Relaxed point defects in Ti5VC4 (C2/m)

Each is one defect in a periodic cell, named by the atoms that it adds and removes. Nearby atoms may have rearranged, and its site needn't be the most stable one. Unless it was free, the lattice is the bulk crystal's, which may come from another functional.

Sn in place of one C atom (C39SnTi50V10, net moment 0.1 μB), relaxed in r2SCAN:
100
Lattice="5.0463 -7.6339 5.8473 5.0463 7.6339 5.8473 -13.1047 0 0.0022" pbc="T T T"
Ti -13.049 0 0.02
Ti -9.943 0 0.675
Sn -7.57 0 1.278
C -0.425 -1.518 1.469
C -0.425 1.518 1.469
Ti 1.579 -1.553 2.063
Ti -4.853 0 2.106
Ti 1.579 1.553 2.063
C -9.382 -1.502 2.345
C -9.382 1.502 2.345
C -2.804 -3.055 2.396
C -2.808 0 2.408
C -2.804 3.055 2.396
V -0.746 -3.053 2.932
V -0.762 0 2.936
V -0.746 3.053 2.932
V -7.247 -1.708 3.14
V -7.247 1.708 3.14
C 1.329 -3.053 3.452
C -5.225 -1.534 3.507
C 1.32 0 3.498
C -5.225 1.534 3.507
C 1.329 3.053 3.452
Ti -9.647 0 3.705
Ti -3.114 -4.562 3.816
Ti -9.688 -3.051 3.764
Ti -3.117 -1.528 3.819
Ti -3.117 1.528 3.819
Ti -9.688 3.051 3.764
Ti -3.114 4.562 3.816
C -1.063 -4.518 4.341
C -1.063 4.518 4.341
C -7.669 -3.077 4.429
C -1.085 -1.521 4.395
C -7.659 0 4.406
C -1.085 1.521 4.395
C -7.669 3.077 4.429
Ti -5.76 -6.002 4.788
Ti 0.972 -4.566 4.777
Ti 0.937 -1.53 4.815
Ti -5.64 0 4.841
Ti 0.937 1.53 4.815
Ti 0.972 4.566 4.777
Ti -5.76 6.002 4.788
Ti -5.603 -3.081 4.867
Ti -5.603 3.081 4.867
Ti -1.242 -5.918 5.746
Ti -1.242 5.918 5.746
Ti 4.989 -4.58 5.846
Ti 4.989 4.58 5.846
Ti -1.456 -3.018 5.867
Ti 5.024 -1.519 5.88
Ti -1.461 0 5.878
Ti 5.024 1.519 5.88
Ti -1.456 3.018 5.867
Ti 2.623 -6.106 6.895
Ti -3.866 -4.662 6.861
Ti 2.624 -3.033 6.915
Ti -3.882 -1.538 6.857
Ti 2.613 0 6.943
Ti -3.882 1.538 6.857
Ti 2.624 3.033 6.915
Ti -3.866 4.662 6.861
Ti 2.623 6.106 6.895
C -1.858 -4.574 7.327
C 4.64 -3.051 7.319
C -1.876 -1.527 7.328
C 4.636 0 7.32
C -1.876 1.527 7.328
C 4.64 3.051 7.319
C -1.858 4.574 7.327
Ti 0.154 -4.577 7.932
Ti 6.682 -3.061 7.862
Ti 6.689 0 7.868
Ti 6.682 3.061 7.862
Ti 0.154 4.577 7.932
Ti 0.142 -1.503 7.959
Ti 0.142 1.503 7.959
C -4.311 -3.08 8.174
C -4.315 0 8.19
C -4.311 3.08 8.174
C 2.236 -1.513 8.296
C 2.236 1.513 8.296
V -2.253 -3.062 8.731
V -2.253 3.062 8.731
V 4.324 -1.529 8.75
V -2.275 0 8.766
V 4.324 1.529 8.75
C -0.173 -3.071 9.306
C 6.382 -1.533 9.27
C 6.382 1.533 9.27
C -0.173 3.071 9.306
C -0.182 0 9.443
Ti -4.64 -1.538 9.59
Ti -4.64 1.538 9.59
Ti 1.953 0 9.757
C -2.675 -1.53 10.209
C -2.675 1.53 10.209
C 4 0 10.254
Ti 6.009 0 10.621
